Relaxed point defects in IrAlCl6 (P2/c)

Each is one defect in a periodic cell, named by the atoms that it adds and removes. Nearby atoms may have rearranged, and its site needn't be the most stable one. Unless it was free, the lattice is the bulk crystal's, which may come from another functional.

Ir in place of one Cl atom (Al6Cl35Ir7, charge -1, atomic moments summing to 0.9 μB), loosely relaxed in r2SCAN+rVV10:
48
Lattice="7.9713 0 -5.6382 0 -10.3345 0 -2.1975 0 -11.3263" pbc="T T T"
Ir 5.546 -9.46 -15.511
Al 5.359 -6.048 -15.546
Cl 3.458 -5.912 -14.177
Cl 3.307 -9.509 -14.114
Cl 6.189 -4.384 -14.129
Cl 3.297 -2.611 -14.011
Cl 6.246 -0.77 -14.038
Al 4.301 -4.264 -12.769
Ir 4.2 -0.838 -12.736
Cl -0.655 -2.755 -11.528
Cl 5.19 -2.587 -11.466
Cl 5.053 -9.494 -11.361
Cl 2.426 -4.396 -11.364
Cl -0.766 -5.914 -11.327
Cl 5.206 -5.853 -11.304
Cl 2.039 -0.553 -11.285
Cl 2.303 -7.604 -11.163
Ir -0.222 -9.887 -11.058
Ir 3.228 -9.365 -9.923
Al 3.348 -5.945 -9.927
Cl 4.323 -7.658 -8.695
Cl -1.595 -7.652 -8.607
Cl 4.14 -0.758 -8.612
Cl 1.479 -5.862 -8.52
Cl 4.24 -4.381 -8.488
Cl 1.395 -9.45 -8.409
Cl 7.439 -2.715 -8.317
Cl 1.347 -2.613 -8.318
Al 2.372 -4.303 -7.09
Ir 2.338 -0.859 -7.106
Cl 3.361 -2.585 -5.889
Cl 3.323 -9.543 -5.759
Cl 3.319 -5.875 -5.68
Cl 6.603 -4.49 -5.669
Cl 0.53 -4.445 -5.678
Cl 0.538 -0.778 -5.588
Cl 6.714 -7.766 -5.481
Cl 0.488 -7.72 -5.472
Cl 6.874 -0.782 -5.543
Ir 1.517 -9.452 -4.239
Al 1.47 -6.025 -4.249
Cl 2.514 -7.699 -3.036
Cl -0.39 -5.976 -2.854
Cl 2.362 -4.452 -2.852
Cl 2.462 -0.827 -2.937
Cl -0.238 -9.535 -2.688
Al 0.467 -4.341 -1.452
Ir 0.698 -0.908 -1.377

Ir in place of one Cl atom (Al6Cl35Ir7, charge -3, atomic moments summing to 2.8 μB), loosely relaxed in r2SCAN+rVV10:
48
Lattice="7.9713 0 -5.6382 0 -10.3345 0 -2.1975 0 -11.3263" pbc="T T T"
Ir 5.497 -9.446 -15.462
Al 5.334 -6.055 -15.546
Cl 6.272 -7.622 -14.184
Cl 3.442 -5.87 -14.16
Cl 6.21 -4.392 -14.167
Cl 3.271 -9.572 -14.018
Cl 3.355 -2.628 -14.012
Al 4.353 -4.237 -12.762
Ir 4.311 -0.9 -12.728
Cl -0.688 -2.775 -11.542
Cl 5.339 -2.633 -11.486
Cl 5.117 -9.583 -11.3
Cl 2.417 -7.486 -11.299
Cl -0.804 -5.955 -11.331
Cl 5.257 -5.838 -11.317
Cl 2.493 -4.303 -11.337
Cl 1.909 -0.521 -11.254
Ir -0.239 -9.902 -10.853
Ir 3.179 -9.314 -10.006
Al 3.369 -5.934 -9.94
Cl 1.136 -9.142 -8.843
Cl 4.321 -7.65 -8.726
Cl 3.969 -0.71 -8.642
Cl 1.514 -5.839 -8.54
Cl 4.283 -4.401 -8.488
Cl -1.547 -0.757 -8.468
Cl 7.387 -2.83 -8.383
Cl 1.341 -2.677 -8.271
Ir 2.246 -0.861 -7.097
Al 2.437 -4.279 -7.044
Cl 3.214 -9.516 -5.79
Cl 3.486 -2.819 -5.753
Cl 3.282 -6.031 -5.707
Cl 0.547 -4.495 -5.663
Cl 6.587 -4.509 -5.668
Cl 0.424 -7.748 -5.466
Cl 0.471 -0.784 -5.547
Cl 6.861 -0.782 -5.509
Cl 6.612 -7.769 -5.418
Al 1.466 -6.079 -4.256
Ir 1.462 -9.465 -4.212
Cl 2.501 -7.721 -3.016
Cl 2.426 -0.814 -2.9
Cl -0.381 -6.046 -2.833
Cl 2.358 -4.497 -2.85
Cl -0.269 -9.509 -2.627
Al 0.445 -4.336 -1.473
Ir 0.666 -0.888 -1.351

One Cl vacancy (Al12Cl71Ir12, charge +1), relaxed in r2SCAN+rVV10:
95
Lattice="4.1221 -10.3345 5.6715 4.1221 10.3345 5.6715 -14.018 0 5.6215" pbc="T T T"
Ir -0.444 0.864 1.42
Cl 0.559 2.643 2.608
Cl 0.436 -0.802 2.813
Cl -2.322 0.785 2.846
Cl -2.399 -2.635 3.001
Ir -7.491 -0.874 4.233
Ir -1.432 -0.891 4.247
Al -1.44 -4.335 4.257
Cl -6.513 -2.614 5.485
Cl -0.464 -2.628 5.501
Cl 2.987 -4.572 5.647
Cl -3.307 -4.435 5.64
Cl -12.6 0.762 5.603
Cl -6.597 0.803 5.616
Cl -0.539 0.789 5.635
Cl -0.523 -5.894 5.705
Cl -9.366 -0.768 5.656
Cl -3.299 -0.784 5.675
Cl 2.735 -0.799 5.7
Cl -0.563 4.434 5.685
Cl -3.335 5.923 5.693
Cl 2.738 5.885 5.666
Cl 2.762 9.531 5.723
Cl 2.769 -7.697 5.837
Cl -9.432 2.643 5.808
Cl -3.392 2.632 5.843
Cl 2.684 2.609 5.851
Ir -8.459 0.901 7.049
Al -2.415 -6.002 7.085
Ir -2.408 0.884 7.075
Ir 3.657 0.865 7.091
Al -8.452 4.337 7.063
Al -2.421 4.317 7.11
Al 3.652 4.313 7.103
Al 3.396 -6.104 7.33
Cl -1.446 -7.705 8.335
Cl -7.48 2.632 8.302
Cl -1.433 2.616 8.332
Cl 4.631 2.602 8.342
Cl -7.56 -0.774 8.435
Cl -10.331 4.43 8.448
Cl -4.268 -9.545 8.508
Cl -10.283 -5.902 8.467
Cl -4.289 -5.894 8.474
Cl -7.539 -4.481 8.55
Cl 4.495 -4.518 8.523
Cl -1.514 -4.426 8.518
Cl -10.505 -2.504 8.509
Cl -1.511 -0.793 8.459
Cl 4.551 -0.809 8.484
Cl -10.302 0.837 8.524
Cl -4.273 0.781 8.506
Cl 1.797 0.776 8.528
Cl -4.28 4.436 8.499
Cl 1.79 4.419 8.493
Cl -7.552 5.896 8.508
Cl -1.49 5.894 8.521
Cl 4.569 5.88 8.549
Cl -1.505 9.551 8.465
Cl 1.611 -5.91 8.572
Cl -4.355 -2.627 8.656
Cl 1.714 -2.647 8.687
Cl -4.339 7.712 8.664
Al -9.489 -4.114 9.594
Al -3.383 -4.321 9.909
Ir -9.431 -0.866 9.865
Ir -3.373 -0.888 9.899
Ir 2.688 -0.89 9.928
Al -9.416 5.993 9.895
Al -3.352 6.021 9.905
Al 2.637 -4.289 10.012
Cl -8.449 -2.689 11.052
Cl -8.434 7.693 11.134
Cl -2.411 -2.625 11.157
Cl 3.676 -2.621 11.183
Cl -2.472 -5.888 11.342
Cl -5.262 -4.434 11.304
Cl -5.235 -0.792 11.34
Cl -8.492 0.734 11.285
Cl -2.467 0.78 11.29
Cl 3.584 0.791 11.306
Cl -8.501 4.423 11.333
Cl -2.435 4.441 11.349
Cl -5.216 5.893 11.325
Cl 0.818 -0.778 11.353
Cl -5.309 2.609 11.477
Cl 0.749 2.633 11.499
Ir -4.329 0.87 12.727
Ir 1.718 0.891 12.746
Al -4.296 4.278 12.681
Cl -3.352 2.616 13.976
Cl -3.43 -0.803 14.112
Cl -6.19 0.772 14.174
Cl -6.274 -2.637 14.318
Ir -5.283 -0.904 15.559
